Relaxed structures: Pm-3m RbCaF3(110) on I-42d CuGaSe2(110)

3 cells of RbCaF3(110) on 2 of CuGaSe2(110), with [1-11] along [1-10]; the film is strained by +2.9% and +1.6% in the plane and −1.8% along its normal. The learned potential PET-MAD placed the film on the substrate, for up to three pairs of terminations. DFT then relaxed up to 6 Å on each side of the interface, with the rest of the substrate held and the rest of the film rigid, and the same atoms of each slab alone.

The interface (18 Ca, 24 Cu, 54 F, 24 Ga, 18 Rb and 48 Se atoms), relaxed in r2SCAN+rVV10:
186
Lattice="4.6083 6.4309 0 -8.9742 6.4309 0 0 0 56" pbc="T T F"
Se -3.401 2.473 7.352
Se -5.584 8.904 7.352
Se -7.938 5.701 7.694
Se -1.146 5.7 7.694
Cu -1.494 3.41 8.298
Ga -5.898 6.819 8.273
Ga 0.893 6.819 8.273
Cu -3.676 9.841 8.298
Cu -6.474 9.459 9.494
Cu 0.317 9.459 9.494
Se 0.098 2.423 9.707
Se -4.485 5.522 9.702
Se 2.306 5.522 9.702
Ga -2.25 6.434 9.692
Ga 4.541 6.435 9.692
Se -2.085 8.853 9.707
Cu -5.586 6.423 11.648
Cu 1.205 6.423 11.648
Se -5.537 8.832 11.638
Se 1.254 8.832 11.638
Ga -1.067 3.226 11.662
Se -7.863 5.647 11.682
Se -1.071 5.647 11.682
Ga -3.25 9.657 11.662
Cu 0 0 13.641
Ga -4.487 3.215 13.641
Ga 2.304 3.215 13.641
Se -4.448 5.639 13.625
Se 2.343 5.639 13.625
Cu -2.183 6.431 13.641
Se 0.021 2.399 13.656
Se -2.161 8.83 13.656
Se -3.356 2.424 15.634
Cu -1.091 3.215 15.619
Se -1.07 5.615 15.603
Ga -5.579 6.431 15.619
Ga 1.213 6.431 15.619
Se -5.539 8.855 15.634
Cu -3.274 9.646 15.619
Se -3.253 12.045 15.603
Ga 0 0 17.597
Se 0.039 2.424 17.581
Cu -4.487 3.215 17.597
Cu 2.304 3.215 17.597
Se -4.466 5.615 17.612
Se 2.326 5.615 17.612
Ga -2.183 6.431 17.597
Se -2.144 8.855 17.581
Ga -1.091 3.215 19.575
Se -7.843 5.639 19.59
Se -1.052 5.639 19.59
Cu -5.579 6.431 19.575
Cu 1.213 6.431 19.575
Se -5.557 8.83 19.559
Se 1.234 8.83 19.559
Ga -3.274 9.646 19.575
Se -4.448 5.639 21.537
Se 2.343 5.639 21.537
Cu 0 0 21.552
Se 0.021 2.399 21.568
Ga -4.487 3.215 21.552
Ga 2.304 3.215 21.552
Cu -2.183 6.431 21.552
Se -2.161 8.83 21.568
Se -3.356 2.424 23.546
Cu -1.091 3.215 23.53
Se -1.07 5.615 23.515
Ga -5.579 6.431 23.53
Ga 1.213 6.431 23.53
Se -5.539 8.855 23.546
Cu -3.274 9.646 23.53
Se -3.253 12.045 23.515
Se -2.121 8.855 25.446
Ga -0.006 0.02 25.49
Se 0.006 2.443 25.498
Cu -4.47 3.203 25.538
Cu 2.258 3.242 25.464
Se -4.436 5.601 25.534
Ga -2.158 6.436 25.516
Se 2.313 5.63 25.553
Se -5.539 8.768 27.347
Se -7.768 5.652 27.426
Ga -3.279 9.654 27.416
Ga -1.168 3.205 27.488
Se 1.183 8.797 27.535
Se -1.052 5.638 27.553
Cu -5.43 6.363 27.59
Cu 1.277 6.401 27.604
Cu -2.74 6.598 28.919
Cu 4.26 6.591 28.895
Ga 2.265 3.26 29.183
Se -2.247 8.88 29.376
Se 0.024 2.442 29.471
Ga -4.381 3.283 29.588
Se -4.704 5.648 29.747
Se 2.315 5.598 29.665
F -2.685 3.14 30.557
F -5.973 8.964 30.816
F -0.353 9.027 31.337
Ca -1.519 4.26 32.144
Ca -5.82 10.716 32.241
Ca -5.867 4.367 32.308
Rb 1.11 7.259 32.423
Rb -8.062 7.553 32.413
Rb -3.623 7.66 32.359
F -3.563 10.883 32.391
F 0.835 4.231 32.524
F -3.631 4.705 32.803
F -1.241 6.091 33.496
F -1.448 2.614 33.618
F -6.019 6.137 33.625
F 3.23 5.95 33.72
F -5.763 9.201 33.826
F -1.492 9.335 33.953
Ca -1.415 1.112 35.297
Rb 0.893 4.299 35.326
Ca -5.855 7.545 35.314
Ca -1.346 7.531 35.253
F 0.928 7.518 35.348
Rb -3.58 10.753 35.31
F 0.842 1.18 35.358
Rb -3.705 4.291 35.438
F -3.601 7.461 35.362
F -1.401 2.712 36.828
F -5.888 5.928 36.828
F -1.36 5.928 36.828
F 3.167 5.928 36.828
F -5.847 9.143 36.828
F -1.32 9.143 36.828
Ca -5.908 4.32 38.37
F -3.644 4.32 38.37
Ca -1.381 4.32 38.37
F 0.883 4.32 38.37
Rb -8.131 7.535 38.37
Rb -3.604 7.535 38.37
Rb 0.924 7.535 38.37
Ca -5.827 10.751 38.37
F -3.564 10.751 38.37
F -1.401 2.712 39.911
F -5.888 5.928 39.911
F -1.36 5.928 39.911
F 3.167 5.928 39.911
F -5.847 9.143 39.911
F -1.32 9.143 39.911
Ca -1.421 1.104 41.452
Rb -3.644 4.32 41.452
Rb 0.883 4.32 41.452
F -8.131 7.535 41.452
Ca -5.868 7.535 41.452
F -3.604 7.535 41.452
Ca -1.34 7.535 41.452
F 0.924 7.535 41.452
Rb -3.564 10.751 41.452
F -1.401 2.712 42.993
F -5.888 5.928 42.993
F -1.36 5.928 42.993
F 3.167 5.928 42.993
F -5.847 9.143 42.993
F -1.32 9.143 42.993
F -3.644 4.288 44.537
F 0.884 4.288 44.537
Rb -8.139 7.574 44.469
Rb -3.612 7.574 44.469
Rb 0.916 7.574 44.469
F -3.563 10.719 44.537
Ca -5.906 4.338 44.559
Ca -1.379 4.338 44.559
Ca -5.825 10.769 44.559
F -5.881 6.216 45.791
F -1.354 6.216 45.791
F 3.174 6.216 45.791
F -1.395 2.916 46.316
F -5.842 9.347 46.316
F -1.314 9.347 46.316
Ca -1.419 1.019 47.572
F 0.845 1.332 47.627
Rb -3.636 4.411 47.555
Rb 0.891 4.411 47.555
Ca -5.866 7.45 47.572
Ca -1.338 7.45 47.572
F -3.601 7.763 47.627
F 0.926 7.763 47.627
Rb -3.556 10.842 47.555
F -5.891 5.572 48.62
F -1.363 5.572 48.62
F 3.164 5.572 48.62

The strained slab of Pm-3m RbCaF3(110) alone (18 Ca, 54 F and 18 Rb atoms), relaxed in r2SCAN+rVV10:
90
Lattice="4.6083 6.4309 0 -8.9742 6.4309 0 0 0 30.72" pbc="T T F"
F -1.41 2.369 6.674
F -5.857 8.798 6.676
F -1.328 8.8 6.675
Rb 0.843 1.2 7.699
Ca -1.39 4.236 7.717
F -3.652 4.518 7.7
F 0.875 4.519 7.698
Rb -3.602 7.633 7.698
Rb 0.925 7.632 7.699
Ca -5.837 10.667 7.718
Ca -1.309 10.667 7.718
F -3.571 10.946 7.702
F -5.891 6.137 8.963
F -1.367 6.136 8.964
F 3.163 6.137 8.963
F -1.405 3.002 9.499
F -5.853 9.434 9.501
F -1.32 9.433 9.5
Ca -1.43 1.119 10.719
F -8.14 7.509 10.741
Ca -5.877 7.55 10.719
F -3.613 7.511 10.74
F 0.915 7.505 10.74
Ca -1.348 7.55 10.719
Rb 0.869 4.345 10.815
Rb -3.657 4.351 10.81
Rb -3.58 10.771 10.816
F -1.412 2.707 12.281
F -5.899 5.922 12.281
F -1.371 5.922 12.281
F 3.156 5.922 12.281
F -5.858 9.138 12.281
F -1.331 9.138 12.281
Ca -5.919 4.315 13.823
F -3.655 4.315 13.823
Ca -1.392 4.315 13.823
F 0.872 4.315 13.823
Rb -8.142 7.53 13.823
Rb -3.615 7.53 13.823
Rb 0.913 7.53 13.823
Ca -5.838 10.745 13.823
F -3.575 10.745 13.823
F -1.412 2.707 15.364
F -5.899 5.922 15.364
F -1.371 5.922 15.364
F 3.156 5.922 15.364
F -5.858 9.138 15.364
F -1.331 9.138 15.364
Ca -1.432 1.099 16.905
Rb -3.655 4.315 16.905
Rb 0.872 4.315 16.905
F -8.142 7.53 16.905
Ca -5.879 7.53 16.905
F -3.615 7.53 16.905
Ca -1.351 7.53 16.905
F 0.913 7.53 16.905
Rb -3.575 10.745 16.905
F -1.412 2.707 18.447
F -5.899 5.922 18.447
F -1.371 5.922 18.447
F 3.156 5.922 18.447
F -5.858 9.138 18.447
F -1.331 9.138 18.447
Rb -8.15 7.568 19.922
Rb -3.623 7.568 19.922
Rb 0.905 7.568 19.922
Ca -5.917 4.333 20.012
F -3.655 4.283 19.991
Ca -1.39 4.333 20.012
F 0.873 4.283 19.991
F -3.574 10.713 19.991
Ca -5.836 10.764 20.012
F -5.892 6.211 21.244
F -1.365 6.211 21.244
F 3.163 6.211 21.244
F -1.406 2.911 21.77
F -5.853 9.341 21.77
F -1.325 9.341 21.77
Rb -3.647 4.406 23.008
Rb 0.88 4.406 23.008
Ca -5.877 7.445 23.025
Ca -1.349 7.445 23.025
Ca 3.178 7.445 23.025
Rb -3.567 10.836 23.008
F 0.834 1.327 23.08
F -3.612 7.758 23.08
F 0.915 7.758 23.08
F -5.902 5.567 24.073
F -1.374 5.567 24.073
F 3.153 5.567 24.073
